Relaxed structures: F-43m ScPtSb(110) on I-42d CuGaS2(110)

3 cells of ScPtSb(110) on 2 of CuGaS2(110), with [1-1-2] along [1-10]; the film is strained by −3.4% and −4.7% in the plane and +3.4% along its normal. The learned potential PET-MAD placed the film on the substrate, for up to three pairs of terminations. DFT then relaxed up to 6 Å on each side of the interface, with the rest of the substrate held and the rest of the film rigid, and the same atoms of each slab alone.

The interface (24 Cu, 24 Ga, 30 Pt, 48 S, 30 Sb and 30 Sc atoms), relaxed in r2SCAN+rVV10:
186
Lattice="4.3727 6.0972 0 -8.5019 6.0972 0 0 0 57.6" pbc="T T F"
S -3.189 2.337 6.562
S -5.254 8.434 6.562
S -7.486 5.406 6.886
S -1.048 5.406 6.886
Cu -1.369 3.237 7.415
Ga -5.573 6.471 7.407
Ga 0.864 6.471 7.407
Cu -3.434 9.334 7.415
Cu -6.149 8.968 8.583
Cu 0.289 8.968 8.583
S 0.088 2.283 8.794
S -4.242 5.25 8.761
S 2.195 5.25 8.761
Ga -2.126 6.092 8.759
Ga 4.312 6.092 8.759
S -1.976 8.38 8.794
S -3.174 2.287 10.628
Ga -1.013 3.061 10.638
S -7.455 5.346 10.645
S -1.018 5.346 10.645
Cu -5.294 6.093 10.623
Cu 1.143 6.093 10.623
S -5.239 8.384 10.628
Ga -3.078 9.158 10.638
Cu 0 0 12.514
S 0.029 2.285 12.515
Ga -4.251 3.049 12.514
Ga 2.186 3.049 12.514
S -4.22 5.337 12.512
S 2.218 5.337 12.512
Cu -2.065 6.097 12.514
S -2.035 8.382 12.515
S -3.187 2.288 14.391
Cu -1.032 3.049 14.389
S -1.003 5.334 14.388
Ga -5.283 6.097 14.389
Ga 1.154 6.097 14.389
S -5.252 8.385 14.391
Cu -3.097 9.146 14.389
S -3.067 11.431 14.388
Ga 0 0 16.265
S 0.031 2.288 16.264
Cu -4.251 3.049 16.265
Cu 2.186 3.049 16.265
S -4.221 5.334 16.267
S 2.216 5.334 16.267
Ga -2.065 6.097 16.265
S -2.033 8.385 16.264
Ga -1.032 3.049 18.141
S -7.438 5.337 18.143
S -1.001 5.337 18.143
Cu -5.283 6.097 18.141
Cu 1.154 6.097 18.141
S -5.254 8.382 18.139
S 1.183 8.382 18.139
Ga -3.097 9.146 18.141
Cu 0 0 20.017
S 0.029 2.285 20.018
Ga -4.251 3.049 20.017
Ga 2.186 3.049 20.017
S -4.22 5.337 20.015
S 2.218 5.337 20.015
Cu -2.065 6.097 20.017
S -2.035 8.382 20.018
S -3.187 2.288 21.894
Cu -1.032 3.049 21.893
S -1.003 5.334 21.891
Ga -5.283 6.097 21.893
Ga 1.154 6.097 21.893
S -5.252 8.385 21.894
Cu -3.097 9.146 21.893
S -3.067 11.431 21.891
Ga -0.013 0.062 23.728
Cu 2.113 3.118 23.694
S -4.158 5.285 23.736
S -2.009 8.375 23.719
S -0.016 2.339 23.776
S 2.216 5.382 23.808
Ga -2.002 6.092 23.817
Cu 0.161 9.092 23.839
Cu -5.244 6.156 25.544
S -5.32 8.415 25.53
Ga -3.162 9.168 25.519
S -7.402 5.378 25.556
Ga -1.117 3.065 25.665
S -0.865 5.351 25.707
S 1.141 8.317 25.765
Cu 1.373 6.003 25.923
Cu 4.076 6.133 27.135
S -4.009 5.513 27.319
S -2.156 8.628 27.409
S -0.082 2.22 27.528
Cu -1.912 6.359 27.523
Ga -4.301 3.245 27.609
Ga -6.081 8.493 27.712
S 2.349 4.999 27.821
Sc -1.888 1.825 29.639
Sc -3.61 5.913 29.756
Sc -4.691 10.104 29.802
Sb -0.738 6.812 29.871
Sb -6.429 4.97 30.009
Pt -5.661 7.598 29.987
Pt -4.098 3.244 30.061
Pt 1.538 5.501 30.108
Sb 0.759 3.022 30.376
Pt -2.148 6.482 32.225
Sb -2.891 3.916 32.304
Sb 2.857 5.97 32.337
Sc -7.06 6.931 32.333
Sb -4.303 8.002 32.277
Sc -1.315 9.003 32.253
Pt -3.49 10.521 32.327
Pt -0.745 2.391 32.399
Sc 0.019 5.016 32.365
Sc -2.178 1.903 34.641
Pt -4.324 3.426 34.618
Sb -6.494 4.933 34.635
Pt 1.429 5.462 34.643
Sc -3.539 5.963 34.59
Sb -0.765 6.986 34.611
Pt -5.685 7.486 34.633
Sc -4.915 10.023 34.614
Sb 0.641 2.909 34.654
Pt -0.757 2.408 36.937
Sb -2.939 3.925 36.935
Sc 0.018 4.952 36.937
Sb 2.81 5.957 36.935
Pt -2.134 6.473 36.937
Sc -7.107 6.984 36.937
Sb -4.316 7.989 36.935
Sc -1.358 9.016 36.937
Pt -3.51 10.538 36.937
Sc -2.168 1.903 39.255
Sb 0.623 2.908 39.253
Pt -4.32 3.424 39.255
Sb -6.502 4.941 39.253
Pt 1.429 5.457 39.255
Sc -3.544 5.968 39.255
Sb -0.753 6.973 39.253
Pt -5.697 7.489 39.255
Sc -4.921 10.033 39.255
Pt -0.757 2.408 41.573
Sb -2.939 3.925 41.571
Sc 0.018 4.952 41.573
Sb 2.81 5.957 41.571
Pt -2.134 6.473 41.573
Sc -7.107 6.984 41.573
Sb -4.316 7.989 41.571
Sc -1.358 9.016 41.573
Pt -3.51 10.538 41.573
Sc -2.168 1.903 43.892
Sb 0.623 2.908 43.889
Pt -4.32 3.424 43.891
Sb -6.502 4.941 43.889
Pt 1.429 5.457 43.891
Sc -3.544 5.968 43.892
Sb -0.753 6.973 43.889
Pt -5.697 7.489 43.891
Sc -4.921 10.033 43.892
Pt -0.757 2.408 46.21
Sb -2.939 3.925 46.208
Sc 0.018 4.952 46.21
Sb 2.81 5.957 46.208
Pt -2.134 6.473 46.21
Sc -7.107 6.984 46.21
Sb -4.316 7.989 46.208
Sc -1.358 9.016 46.21
Pt -3.51 10.538 46.21
Sc -2.176 1.896 48.525
Sb 0.639 2.916 48.51
Pt -4.326 3.421 48.524
Sb -6.487 4.948 48.51
Pt 1.423 5.453 48.524
Sc -3.553 5.961 48.525
Sb -0.738 6.981 48.51
Pt -5.703 7.486 48.524
Sc -4.929 10.026 48.525
Pt -0.856 2.381 50.664
Pt -2.233 6.446 50.664
Pt -3.609 10.511 50.664
Sc -0.054 4.934 50.769
Sc -7.179 6.967 50.769
Sc -1.43 8.999 50.769
Sb -3.049 3.899 51.046
Sb 2.7 5.932 51.046
Sb -4.425 7.964 51.046

The strained slab of F-43m ScPtSb(110) alone (30 Pt, 30 Sb and 30 Sc atoms), relaxed in r2SCAN+rVV10:
90
Lattice="4.3727 6.0972 0 -8.5019 6.0972 0 0 0 34.56" pbc="T T F"
Sb 0.559 2.914 6.636
Sb -6.566 4.946 6.636
Sb -0.817 6.979 6.636
Sc -2.192 1.918 6.947
Sc -3.568 5.983 6.947
Sc -4.945 10.048 6.947
Pt -4.35 3.441 7.06
Pt 1.399 5.473 7.06
Pt -5.727 7.506 7.06
Pt -0.709 2.433 9.194
Sb -2.841 3.969 9.188
Sc 0.089 4.976 9.171
Sb 2.908 6.002 9.188
Pt -2.085 6.497 9.194
Sc -7.037 7.008 9.171
Sb -4.218 8.034 9.188
Sc -1.288 9.041 9.171
Pt -3.462 10.562 9.194
Sc -2.083 1.935 11.493
Sb 0.709 2.943 11.486
Pt -4.235 3.459 11.49
Sb -6.417 4.976 11.486
Pt 1.514 5.492 11.49
Sc -3.46 6 11.493
Sb -0.668 7.008 11.486
Pt -5.612 7.524 11.49
Sc -4.836 10.065 11.493
Pt -0.666 2.444 13.799
Sb -2.848 3.961 13.797
Sc 0.11 4.988 13.799
Sb 2.901 5.993 13.797
Pt -2.042 6.509 13.799
Sc -7.016 7.02 13.799
Sb -4.224 8.026 13.797
Sc -1.266 9.053 13.799
Pt -3.419 10.574 13.799
Sc -2.076 1.939 16.117
Sb 0.715 2.945 16.115
Pt -4.229 3.461 16.117
Sb -6.41 4.977 16.115
Pt 1.52 5.493 16.117
Sc -3.453 6.004 16.117
Sb -0.661 7.01 16.115
Pt -5.605 7.525 16.117
Sc -4.829 10.069 16.117
Pt -0.666 2.444 18.435
Sb -2.848 3.961 18.433
Sc 0.11 4.988 18.435
Sb 2.901 5.993 18.433
Pt -2.042 6.509 18.435
Sc -7.016 7.02 18.435
Sb -4.224 8.026 18.433
Sc -1.266 9.053 18.435
Pt -3.419 10.574 18.435
Sc -2.076 1.939 20.753
Sb 0.715 2.945 20.751
Pt -4.229 3.461 20.753
Sb -6.41 4.977 20.751
Pt 1.52 5.493 20.753
Sc -3.453 6.004 20.753
Sb -0.661 7.01 20.751
Pt -5.605 7.525 20.753
Sc -4.829 10.069 20.753
Pt -0.666 2.444 23.071
Sb -2.848 3.961 23.069
Sc 0.11 4.988 23.071
Sb 2.901 5.993 23.069
Pt -2.042 6.509 23.071
Sc -7.016 7.02 23.071
Sb -4.224 8.026 23.069
Sc -1.266 9.053 23.071
Pt -3.419 10.574 23.071
Sc -2.085 1.933 25.387
Sb 0.73 2.952 25.372
Pt -4.235 3.457 25.386
Sb -6.395 4.984 25.372
Pt 1.514 5.49 25.386
Sc -3.461 5.997 25.387
Sb -0.646 7.017 25.372
Pt -5.611 7.522 25.386
Sc -4.838 10.062 25.387
Pt -0.765 2.417 27.526
Pt -2.141 6.482 27.526
Pt -3.518 10.547 27.526
Sc 0.038 4.971 27.631
Sc -7.088 7.003 27.631
Sc -1.339 9.036 27.631
Sb -2.957 3.935 27.908
Sb 2.792 5.968 27.908
Sb -4.334 8 27.908
